Relaxed point defects in V3C (Cmcm)

Each is one defect in a periodic cell, named by the atoms that it adds and removes. Nearby atoms may have rearranged, and its site needn't be the most stable one. Unless it was free, the lattice is the bulk crystal's, which may come from another functional.

One interstitial H atom (C10HV30), relaxed in r2SCAN with the lattice free:
41
Lattice="2.9767 0.0201 13.6254 -4.4652 4.2125 -20.4317 -11.9069 -0.03 -20.4381" pbc="T T T"
V -13.391 3.764 -29.045
V -10.414 3.775 -28.958
H -13.393 4.177 -27.254
V -11.912 2.899 -26.862
V -11.901 2.904 -24.237
C -11.905 2.019 -22.16
V -10.418 3.79 -22.145
V -7.443 3.79 -22.142
V -10.424 1.22 -20.84
V -8.929 2.911 -20.059
C -10.416 2.123 -18.741
C -7.435 2.123 -18.746
V -8.921 2.911 -17.435
V -5.956 2.911 -17.422
V -10.413 1.225 -16.651
C -8.926 2.014 -15.339
C -5.948 2.015 -15.333
V -4.462 3.802 -15.341
V -10.416 1.23 -14.025
V -7.44 1.231 -14.019
V -5.951 2.921 -13.246
V -2.975 2.921 -13.239
V -8.929 0.349 -11.923
C -7.443 2.137 -11.931
C -4.465 2.138 -11.926
V -5.953 2.929 -10.615
V -2.978 2.926 -10.613
V -7.435 1.24 -9.842
V -4.47 1.24 -9.83
C -5.956 2.028 -8.518
C -2.975 2.029 -8.523
V -4.462 1.24 -7.206
V -2.967 2.931 -6.424
V -5.948 0.361 -5.122
V -2.973 0.362 -5.119
C -1.486 2.132 -5.104
V -4.461 1.242 -3.024
V -1.49 1.247 -3.027
V -1.479 1.252 -0.403
V -2.978 0.376 1.693
V 0 0.388 1.78
